Relaxed surfaces of PrFeO4 (Cmc21)

Miller indices refer to the conventional cell with roughly a = 3.8 Å, b = 13.5 Å, c = 5.3 Å. A slab's termination, or an adsorbate's site, needn't be the most stable one. Unless it was free, the lattice is the bulk crystal's, which may come from another functional.

A (130) slab (8 Fe, 32 O and 8 Pr atoms), relaxed in r2SCAN with the first 16 atoms held:
48
Lattice="5.4875 0 0 0 8.7579 0 0 0 27.0355" pbc="T T F"
O 0.916 0.946 11.818
Pr 3.03 3.91 11.856
O 3.66 1.541 12.33
Pr 0.287 7.335 12.292
Fe 0.044 2.151 12.856
O 2.615 8.039 12.899
O 1.717 5.512 13.237
O 1.445 2.877 13.481
O 4.189 5.881 13.554
O 4.461 3.246 13.799
O 5.359 0.718 14.137
Fe 2.788 6.607 14.18
Pr 3.03 1.423 14.744
O 0.916 7.217 14.705
Pr 0.287 4.848 15.179
O 3.66 7.812 15.218
O 3.857 1.782 7.926
O 5.279 7.816 8.026
O 0.518 6.715 8.2
O 1.092 3.542 8.546
Fe 2.853 2.958 8.6
O 3.993 4.372 8.835
Pr 3.226 6.712 9.171
Pr 0.187 1.301 9.519
Fe 0.16 4.595 9.788
O 2.529 2.077 10.115
O 1.687 8.174 10.194
O 1.657 5.325 10.379
O 4.186 8.442 10.557
O 4.621 5.742 10.795
O 5.334 3.165 11.104
Fe 2.727 0.396 11.334
Fe 5.471 8.361 15.701
O 2.591 5.593 15.932
O 1.879 3.016 16.241
O 1.442 0.316 16.477
O 4.402 3.434 16.654
O 4.43 0.585 16.84
O 5.274 6.683 16.921
Fe 2.904 4.165 17.247
Pr 2.931 7.459 17.517
Pr 0.48 2.046 17.863
O 1.248 4.388 18.2
Fe 0.11 5.803 18.436
O 3.838 5.217 18.488
O 3.273 2.047 18.839
O 2.542 0.949 18.999
O 1.115 6.979 19.111

A (130) slab (8 Fe, 32 O and 8 Pr atoms), relaxed in r2SCAN with the first 20 atoms held:
48
Lattice="5.4875 0 0 0 8.7579 0 0 0 28.7579" pbc="T T F"
Fe 0.044 2.151 12.273
O 2.615 8.039 12.317
O 1.717 5.512 12.654
O 1.445 2.877 12.899
O 4.189 5.881 12.972
O 4.461 3.246 13.216
O 5.359 0.718 13.554
Fe 2.788 6.607 13.598
O 0.916 7.217 14.123
Pr 3.03 1.423 14.161
Pr 0.287 4.848 14.597
O 3.66 7.812 14.635
O 2.615 5.552 15.204
Fe 0.044 8.421 15.16
O 1.717 3.025 15.541
O 1.445 0.39 15.786
O 4.189 3.394 15.859
O 4.461 0.759 16.104
O 5.359 6.989 16.441
Fe 2.788 4.12 16.485
O 5.445 5.523 7.798
O 4.47 4.48 7.952
Pr 3.263 6.621 8.713
Fe 0.223 4.597 9.435
O 1.967 4.853 9.505
O 1.653 7.844 9.843
O 4.077 8.479 9.916
O 4.58 5.824 10.352
O 5.413 3.377 10.668
Fe 2.669 0.282 10.771
O 0.954 1.045 11.18
Pr 3.116 4.069 11.443
O 3.597 1.62 11.608
Pr 0.135 7.557 11.735
Pr 2.869 7.448 16.991
O 0.853 4.643 17.172
Pr 0.363 2.204 17.308
O 3.702 5.23 17.589
O 2.725 2.874 18.032
Fe 5.404 6.002 17.971
O 1.849 0.464 18.46
O 1.321 6.569 18.83
O 4.401 7.217 18.876
Fe 3.037 1.599 19.203
O 4.805 1.498 19.394
Pr 0.502 8.345 20.13
O 2.425 1.219 20.915
O 2.753 8.664 21.236

A (150) slab (10 Fe, 40 O and 10 Pr atoms), relaxed in r2SCAN with the first 30 atoms held:
60
Lattice="5.4875 0 0 0 11.6096 0 0 0 29.2494" pbc="T T F"
O 0.916 1.339 12.125
O 5.359 3.669 12.136
O 4.461 6.201 12.437
O 1.717 8.536 12.456
O 3.66 1.788 12.769
O 2.615 11.068 12.758
Pr 3.03 4.2 12.899
O 4.189 8.814 12.856
Fe 0.044 2.248 13.429
Fe 2.788 9.362 13.642
O 1.445 2.796 14.216
Pr 0.287 7.409 14.172
O 5.359 0.542 14.314
O 0.916 9.822 14.303
O 4.461 3.074 14.615
O 1.717 5.409 14.634
O 2.615 7.941 14.936
O 3.66 10.271 14.947
O 4.189 5.687 15.034
Pr 3.03 1.073 15.077
Fe 0.044 10.73 15.607
Fe 2.788 6.235 15.82
Pr 0.287 4.282 16.35
O 1.445 11.278 16.394
O 0.916 6.695 16.48
O 5.359 9.025 16.492
O 1.717 2.282 16.812
O 4.461 11.556 16.793
O 2.615 4.814 17.114
O 3.66 7.144 17.125
O 5.08 9.176 7.535
O 5.426 10.479 7.466
Pr 3.282 10.62 8.895
Fe 0.283 8.283 9.081
O 2.049 8.624 9.132
O 5.163 6.628 9.681
O 4.722 9.339 10.188
O 1.682 11.478 10.304
O 4.095 0.424 10.558
O 4.616 3.7 10.911
Pr 3.187 7.525 10.983
Fe 0.084 5.429 11.087
O 1.856 5.588 11.342
Fe 2.679 0.786 11.519
Pr 0.147 10.72 12.081
Pr 2.891 9.372 17.169
Fe 5.423 7.697 17.731
O 4.599 2.895 17.907
Fe 2.828 3.054 18.162
Pr 0.443 0.957 18.267
O 1.872 4.783 18.339
O 1.351 8.059 18.692
O 4.426 8.615 18.945
O 1.979 10.753 19.061
O 2.42 1.855 19.569
O 4.793 11.469 20.118
Fe 3.026 0.199 20.168
Pr 0.538 9.472 20.354
O 2.336 10.916 21.714
O 2.683 9.613 21.783

A (010) slab (4 Fe, 16 O and 4 Pr atoms, net moment 1.2 μB), relaxed in r2SCAN with the first 9 atoms held:
24
Lattice="3.8106 0 0 0 5.4875 0 0 0 28.2752" pbc="T T F"
O 1.905 1.717 12.166
O 1.905 4.189 12.652
Pr 0 0.287 12.93
Fe 1.905 2.788 13.611
O 0 2.615 13.86
O 1.905 0.916 14.415
O 1.905 3.66 15.201
O 0 5.359 15.756
Fe 1.905 0.044 16.005
O 0 0.549 8.06
O 0 3.062 8.63
Fe 0 4.843 9.214
O 1.905 4.748 9.333
Pr 1.905 1.725 9.626
O 0 3.131 10.108
O 0 0.486 10.579
Pr 0 3.017 16.54
O 1.905 1.488 17.001
O 1.905 4.474 17.538
O 0 2.144 18.94
Pr 1.905 0.661 19.269
Fe 0 3.282 20.337
O 0 5.059 20.258
O 1.905 2.963 20.636

A (001) slab (8 Fe, 32 O and 8 Pr atoms, net moment 0.8 μB), relaxed in r2SCAN with the first 18 atoms held:
48
Lattice="6.9035 0 0 2.1034 7.3252 0 0 0 26.5349" pbc="T T F"
O 1.963 3.401 11.694
O 3.015 7.064 11.694
Fe 1.677 1.501 11.866
Fe 2.728 5.164 11.866
Pr 5.098 0.518 12.109
Pr 6.15 4.181 12.109
O 7.052 1.94 12.739
O 8.104 5.602 12.739
O 2.598 1.236 13.267
O 3.65 4.899 13.267
O 4.89 2.561 13.54
O 5.941 6.223 13.54
O 5.992 0.262 14.438
O 7.044 3.924 14.438
Fe 6.279 2.162 14.61
Fe 7.33 5.824 14.61
Pr 2.857 3.144 14.853
Pr 3.909 6.807 14.853
O 5.213 2.811 7.751
O 6.25 3.701 8.144
O 2.783 4.985 8.123
O 5.925 7.123 8.179
O 6.482 0.257 8.47
Fe 6.422 2.037 8.946
Fe 7.288 6.347 8.861
O 1.793 5.078 9.181
Pr 3.904 6.805 9.344
Pr 3.284 3.004 9.466
O 1.136 1.891 9.655
O 6.646 5.984 10.431
O 5.409 2.342 10.464
O 4.062 4.829 10.716
O 3.065 1.009 10.836
O 1.993 5.357 15.444
O 0.871 1.785 15.494
O 5.252 2.407 15.997
O 6.385 6.127 16.006
O 3.012 1.089 16.28
O 4.178 4.798 16.762
Pr 6.557 4.007 17.194
O 2.983 7.08 17.177
O 2.011 3.425 17.254
Fe 2.567 5.229 17.334
Pr 5.044 0.539 17.515
Fe 1.657 1.403 17.479
O 6.945 1.914 18.208
O 7.95 5.688 18.193
O 2.758 1.082 18.698
